Relaxed structures: RbLiCd3O4

One point defect at a time was put into RbLiCd3O4: O vacancy (site 1 of 4); Li-on-Cd antisite (site 3 of 3). The perfect cell has 27 atoms. Its lattice was held, and the atoms relaxed.

RbLiCd3O4 (Cm), relaxed in r2SCAN:
{"group": "Cm", "cell": {"a": 11.986, "b": 3.687, "c": 8.639, "beta": 133.11}, "sites": [["Cd", "2a", 0.116, 0.5, 0.7588], ["Cd", "2a", 0.2073, 0, 0.5302], ["Cd", "2a", 0.3634, 0, 0.1962], ["Li", "2a", 0.2894, 0.5, 0.3723], ["O", "2a", 0.0999, 0.5, 0.3408], ["O", "2a", 0.2291, 0.5, 0.0975], ["O", "2a", 0.2465, 0, 0.8134], ["O", "2a", 0.3738, 0, 0.4911], ["Rb", "2a", 0.0016, 0, 0.0016]]}

RbLiCd3O4 (Cm), relaxed in r2SCAN+rVV10:
{"group": "Cm", "cell": {"a": 11.927, "b": 3.668, "c": 8.584, "beta": 133.06}, "sites": [["Cd", "2a", 0.1156, 0.5, 0.7584], ["Cd", "2a", 0.2075, 0, 0.5312], ["Cd", "2a", 0.3634, 0, 0.1955], ["Li", "2a", 0.289, 0.5, 0.3721], ["O", "2a", 0.1002, 0.5, 0.3402], ["O", "2a", 0.2278, 0.5, 0.097], ["O", "2a", 0.2483, 0, 0.8165], ["O", "2a", 0.3735, 0, 0.4904], ["Rb", "2a", 0.0017, 0, 0.0008]]}

A neutral O vacancy (site 1 of 4) in RbLiCd3O4 (Cm), 27-atom cell, relaxed in r2SCAN:
26
Lattice="5.9928 -5.5312 0.0119 5.9928 5.5312 0.0119 0.077 5.5312 6.3074" pbc="T T T"
O 8.289 -0.096 0.697
O 8.289 3.784 0.697
Cd 3.123 0.282 1.215
Cd 3.123 3.406 1.215
Cd 9.201 1.844 1.272
O 5.166 0.033 2.088
O 11.256 1.844 2.074
O 5.166 3.655 2.088
Li 7.346 -0.035 2.398
Li 7.346 3.723 2.398
Li 1.161 1.844 2.641
O 1.559 3.644 3.131
O 7.551 5.575 3.142
Cd 5.264 -1.814 3.238
O 7.629 1.844 3.188
Cd 5.264 5.502 3.238
Cd 5.37 1.844 3.329
Cd 2.901 3.71 4.819
Cd 8.894 5.509 4.831
Cd 8.841 1.844 4.998
O 4.129 1.844 5.114
O 10.141 3.668 5.068
O 4.149 5.551 5.056
Rb 5.971 3.788 6.291
Rb 11.964 5.43 6.303
Rb 6.151 7.375 6.272

A neutral O vacancy (site 1 of 4) in RbLiCd3O4 (Cm), 27-atom cell, relaxed in PBEsol:
26
Lattice="5.959 -5.4983 -0.0017 5.959 5.4983 -0.0017 0.0622 5.4983 6.3013" pbc="T T T"
O 8.229 -0.094 0.662
O 8.229 3.76 0.662
Cd 3.1 0.278 1.208
Cd 3.1 3.387 1.208
Cd 9.143 1.833 1.251
O 11.188 1.833 2.041
O 5.136 0.031 2.064
O 5.136 3.634 2.064
Li 7.302 -0.029 2.384
Li 7.302 3.694 2.384
Li 1.156 1.833 2.639
O 1.556 3.626 3.106
O 7.515 5.538 3.104
Cd 5.226 -1.802 3.23
O 7.581 1.833 3.171
Cd 5.226 5.468 3.23
Cd 5.326 1.833 3.316
Cd 2.868 3.687 4.805
Cd 8.827 5.477 4.803
Cd 8.779 1.833 4.978
O 10.084 3.647 5.047
O 4.125 5.517 5.048
O 4.102 1.833 5.101
Rb 5.914 3.76 6.287
Rb 11.873 5.404 6.285
Rb 6.09 7.331 6.267

A neutral O vacancy (site 1 of 4) in RbLiCd3O4 (Cm), 27-atom cell, relaxed in r2SCAN+rVV10:
26
Lattice="5.9635 -5.502 0.0182 5.9635 5.502 0.0182 0.0833 5.502 6.2724" pbc="T T T"
O 8.242 -0.1 0.703
O 8.242 3.768 0.703
Cd 3.11 0.286 1.21
Cd 3.11 3.382 1.21
Cd 9.16 1.834 1.271
O 5.15 0.033 2.075
O 11.214 1.834 2.057
O 5.15 3.635 2.075
Li 7.304 -0.034 2.394
Li 7.304 3.702 2.394
Li 1.162 1.834 2.619
O 1.552 3.626 3.115
O 7.516 5.544 3.133
Cd 5.231 -1.81 3.224
O 7.597 1.834 3.182
Cd 5.231 5.478 3.224
Cd 5.344 1.834 3.321
Cd 2.89 3.693 4.795
Cd 8.854 5.477 4.813
Cd 8.789 1.834 4.995
O 4.138 5.526 5.049
O 4.115 1.834 5.107
O 10.102 3.644 5.068
Rb 6.137 7.336 6.232
Rb 5.958 3.769 6.254
Rb 11.922 5.401 6.272

A neutral Li-on-Cd antisite (site 3 of 3) in RbLiCd3O4 (Cm), 27-atom cell, spin-polarized, relaxed in r2SCAN:
27
Lattice="5.9928 -5.5312 0.0119 5.9928 5.5312 0.0119 0.077 5.5312 6.3074" pbc="T T T"
Rb 5.971 -1.844 0.139
O 8.165 0.022 0.623
O 2.172 1.822 0.611
O 8.186 3.687 0.603
Cd 3.232 3.687 1.111
Cd 3.221 0.006 1.295
Cd 9.214 1.838 1.307
O 5.17 3.687 2.146
O 5.123 -0.147 2.355
Li 7.2 -0.05 2.375
Li 1.207 1.893 2.363
O 11.115 1.991 2.367
Li 7.248 3.687 2.356
O 1.799 3.687 2.979
O 7.561 1.832 3.102
O 7.561 5.543 3.102
Cd 5.327 1.815 3.32
Li 11.002 3.687 3.32
Cd 5.327 5.56 3.32
Cd 8.938 1.847 4.758
Cd 2.965 3.687 4.796
Cd 8.938 5.528 4.758
O 4.165 1.843 5.159
O 10.13 3.687 5.175
O 4.165 5.532 5.159
Rb 6.112 -0.011 6.252
Rb 6.112 7.385 6.252

A neutral Li-on-Cd antisite (site 3 of 3) in RbLiCd3O4 (Cm), 27-atom cell, spin-polarized, relaxed in PBEsol:
27
Lattice="5.959 -5.4983 -0.0017 5.959 5.4983 -0.0017 0.0622 5.4983 6.3013" pbc="T T T"
Rb 5.92 -1.833 0.104
O 8.124 0.01 0.594
O 2.165 1.823 0.596
O 8.145 3.666 0.609
Cd 3.189 0.013 1.287
Cd 9.148 1.819 1.285
Cd 3.15 3.666 1.268
O 5.151 3.666 2.13
O 5.109 -0.091 2.248
O 11.068 1.924 2.247
Li 7.151 -0.056 2.386
Li 1.192 1.889 2.388
Li 7.22 3.666 2.358
O 7.515 1.825 3.102
O 1.583 3.666 3.075
O 7.515 5.506 3.102
Li 5.238 -1.833 3.268
Cd 5.288 1.803 3.308
Cd 5.288 5.528 3.308
Cd 8.896 1.891 4.749
Cd 8.896 5.44 4.749
Cd 2.852 3.666 4.768
O 10.145 3.666 5.015
O 4.101 1.835 5.106
O 4.101 5.496 5.106
Rb 6.044 -0.02 6.246
Rb 6.044 7.351 6.246

A neutral Li-on-Cd antisite (site 3 of 3) in RbLiCd3O4 (Cm), 27-atom cell, spin-polarized, relaxed in r2SCAN+rVV10:
27
Lattice="5.9635 -5.502 0.0182 5.9635 5.502 0.0182 0.0833 5.502 6.2724" pbc="T T T"
Rb 5.947 -1.834 0.135
O 8.115 0.021 0.622
O 2.151 1.813 0.604
O 8.134 3.668 0.606
Cd 3.217 3.668 1.11
Cd 3.214 0.006 1.281
Cd 9.177 1.828 1.299
O 5.15 3.668 2.136
Li 7.214 3.668 2.349
O 5.102 -0.147 2.351
Li 7.161 -0.049 2.37
Li 1.198 1.883 2.351
O 11.066 1.981 2.37
O 1.777 3.668 2.961
O 7.527 1.823 3.088
O 7.527 5.513 3.088
Cd 5.3 1.808 3.316
Li 10.983 3.668 3.321
Cd 5.3 5.528 3.316
Cd 8.903 1.84 4.734
Cd 8.903 5.496 4.734
Cd 2.939 3.668 4.765
O 4.148 1.837 5.156
O 10.104 3.668 5.165
O 4.148 5.499 5.156
Rb 6.094 -0.008 6.224
Rb 6.094 7.344 6.224
